Relaxed surfaces of Cu2CdO4 (I41/a)

Miller indices refer to the conventional cell with roughly a = 5.7 Å, c = 9.4 Å. A slab's termination, or an adsorbate's site, needn't be the most stable one. Unless it was free, the lattice is the bulk crystal's, which may come from another functional.

A (110) slab (12 Cd, 24 Cu and 48 O atoms), relaxed in r2SCAN:
84
Lattice="6.1537 0 0 1.9421 12.1532 0 0 0 26.3598" pbc="T T F"
O 2.994 0.15 6.81
O 7.974 11.922 7.317
O 6.252 5.933 7.521
Cu 3.67 11.187 7.466
O 4.931 5.839 7.571
Cu 6.174 11.433 7.747
Cd 3.21 1.904 8.253
O 1.944 7.461 8.444
Cd 4.134 7.717 8.358
O 3.183 9.711 8.515
O 1.105 1.518 8.711
O 2.165 3.777 8.788
Cu 7.593 9.126 8.949
Cu 0.146 0.047 9.099
Cu 1.003 6.026 9.133
Cu 6.65 3.135 9.225
O 7.006 10.814 9.358
O 5.906 8.577 9.524
O 4.949 2.481 9.584
O 6.104 4.725 9.879
Cd 3.774 4.557 10.202
Cd 4.736 10.616 10.284
O 3.286 0.742 10.502
O 4.264 6.873 10.516
O 1.936 6.04 10.744
O 2.808 12.052 10.782
Cu 5.827 7.609 11.116
Cu 1.744 1.479 11.203
Cu 4.84 1.491 11.153
Cu 2.727 7.621 11.173
O 2.576 3.055 11.647
O 3.541 9.202 11.638
O 7.346 8.378 11.794
O 6.369 2.232 11.862
Cd 6.879 4.554 12.159
Cd 1.706 10.637 12.27
O 4.5 4.453 12.479
O 5.513 10.515 12.51
O 4.76 0.542 12.72
O 5.727 6.656 12.68
Cu 3.562 3.038 13.18
Cu 4.042 6.083 13.158
Cu 4.533 9.115 13.18
Cu 5.025 12.146 13.202
O 2.365 5.535 13.64
O 3.34 11.574 13.68
O 3.554 7.715 13.85
O 2.624 1.624 13.881
Cd 7.361 7.593 14.09
Cd 0.246 1.522 14.201
O 0.756 3.845 14.498
O 1.721 9.852 14.566
O 4.548 3.022 14.713
O 5.525 9.028 14.722
Cu 2.285 4.586 15.206
Cu 5.381 4.598 15.156
Cu 3.24 10.621 15.243
Cu 6.34 10.609 15.187
O 5.189 0.037 15.616
O 6.259 6.178 15.578
O 4.803 11.357 15.843
O 3.839 5.334 15.858
Cd 4.331 7.614 16.075
Cd 3.351 1.52 16.158
O 1.021 1.352 16.481
O 2.175 3.595 16.775
O 3.161 9.653 16.835
O 2.061 7.416 17.002
Cu 0.475 2.942 17.135
Cu 6.122 0.051 17.227
Cu 6.979 6.029 17.26
Cu 1.474 9.104 17.411
O 4.96 2.3 17.571
O 6.02 4.559 17.649
O 5.884 8.519 17.845
O 7.123 10.769 17.916
Cd 4.933 10.513 18.002
Cd 3.914 4.172 18.107
Cu 2.892 6.796 18.612
O 0.873 0.144 18.839
O 2.194 0.237 18.789
Cu 5.397 7.043 18.893
O 1.092 6.308 19.043
O 4.131 5.927 19.55

A (110) slab (20 Cd, 40 Cu and 80 O atoms), relaxed in r2SCAN with the first 52 atoms held:
140
Lattice="6.1537 0 0 1.9421 12.1532 0 0 0 34.3463" pbc="T T F"
O 2.354 5.53 13.626
O 3.325 11.607 13.626
O 2.601 1.632 13.864
O 3.572 7.709 13.864
Cd 0.243 1.519 14.178
Cd 1.214 7.596 14.178
O 0.726 3.83 14.493
O 1.697 9.907 14.493
O 4.537 2.971 14.73
O 5.508 9.047 14.73
Cu 2.267 4.557 15.177
Cu 5.344 4.557 15.177
Cu 3.238 10.634 15.177
Cu 6.315 10.634 15.177
O 5.18 0.068 15.623
O 6.151 6.144 15.623
O 3.807 5.284 15.86
O 4.778 11.361 15.86
Cd 3.32 1.519 16.175
Cd 4.291 7.596 16.175
O 0.961 1.406 16.489
O 1.932 7.483 16.489
O 2.18 3.585 16.727
O 3.151 9.661 16.727
Cu 0 0 17.173
Cu 0.486 3.038 17.173
Cu 0.971 6.077 17.173
Cu 1.457 9.115 17.173
O 4.945 2.492 17.62
O 5.916 8.568 17.62
O 6.164 4.67 17.857
O 7.135 10.747 17.857
Cd 3.805 4.557 18.171
Cd 4.776 10.634 18.171
O 3.318 0.792 18.486
O 4.289 6.869 18.486
O 1.945 6.009 18.723
O 2.916 12.085 18.723
Cu 1.781 1.519 19.17
Cu 4.858 1.519 19.17
Cu 2.752 7.596 19.17
Cu 5.829 7.596 19.17
O 2.588 3.106 19.616
O 3.559 9.183 19.616
O 6.398 2.246 19.853
O 7.37 8.323 19.853
Cd 0.728 4.557 20.168
Cd 1.699 10.634 20.168
O 4.523 4.445 20.483
O 5.494 10.521 20.483
O 4.771 0.547 20.72
O 5.742 6.623 20.72
O 2.987 0.143 6.805
O 7.968 11.91 7.304
O 6.265 5.936 7.513
Cu 3.667 11.179 7.465
O 4.945 5.856 7.55
Cu 6.169 11.428 7.742
Cd 3.2 1.904 8.244
Cd 4.138 7.713 8.383
O 1.948 7.461 8.451
O 3.183 9.711 8.525
O 1.091 1.523 8.688
O 2.16 3.777 8.789
Cu 7.593 9.124 8.959
Cu 0.139 0.049 9.085
Cu 1.003 6.027 9.133
Cu 6.641 3.138 9.216
O 7.002 10.813 9.356
O 5.91 8.569 9.544
O 4.94 2.487 9.57
O 6.097 4.727 9.873
Cd 3.769 4.554 10.215
Cd 4.723 10.612 10.286
O 3.279 0.746 10.489
O 4.266 6.865 10.537
O 1.931 6.034 10.745
O 2.8 12.061 10.765
Cu 4.833 1.497 11.139
Cu 5.829 7.602 11.141
Cu 1.739 1.486 11.19
Cu 2.724 7.61 11.19
O 2.577 3.058 11.647
O 3.538 9.19 11.644
O 6.362 2.241 11.841
O 7.346 8.367 11.812
Cd 6.871 4.563 12.163
Cd 7.841 10.635 12.235
O 4.503 4.446 12.499
O 5.497 10.52 12.5
O 4.752 0.55 12.706
O 5.733 6.653 12.707
Cu 3.071 0.006 13.177
Cu 3.556 3.031 13.186
Cu 4.043 6.083 13.171
Cu 4.534 9.11 13.186
Cu 3.562 3.043 21.16
Cu 4.053 6.07 21.175
Cu 4.54 9.123 21.16
Cu 5.025 12.147 21.169
O 2.363 5.5 21.639
O 3.344 11.603 21.64
O 2.599 1.633 21.846
O 3.593 7.707 21.847
Cd 0.255 1.518 22.111
Cd 1.224 7.59 22.184
O 0.75 3.786 22.534
O 1.733 9.912 22.506
O 4.558 2.963 22.702
O 5.519 9.095 22.7
Cu 5.372 4.543 23.156
Cu 2.266 4.552 23.206
Cu 3.263 10.656 23.207
Cu 6.357 10.667 23.156
O 5.295 0.092 23.582
O 6.165 6.119 23.602
O 3.83 5.289 23.809
O 4.817 11.407 23.857
Cd 3.373 1.541 24.06
Cd 4.326 7.599 24.132
O 1.999 7.426 24.474
O 2.186 3.584 24.802
O 3.156 9.667 24.776
O 1.094 1.34 24.99
Cu 1.454 9.015 25.13
Cu 7.093 6.126 25.213
Cu 7.957 12.104 25.262
Cu 0.503 3.03 25.387
O 5.936 8.376 25.557
O 7.005 10.63 25.658
O 4.913 2.442 25.821
O 6.148 4.692 25.895
Cd 3.958 4.44 25.964
Cd 4.895 10.249 26.102
Cu 1.927 0.725 26.604
O 1.831 6.217 26.833
O 3.151 6.297 26.796
Cu 4.429 0.974 26.881
O 0.128 0.243 27.042
O 5.109 12.01 27.541
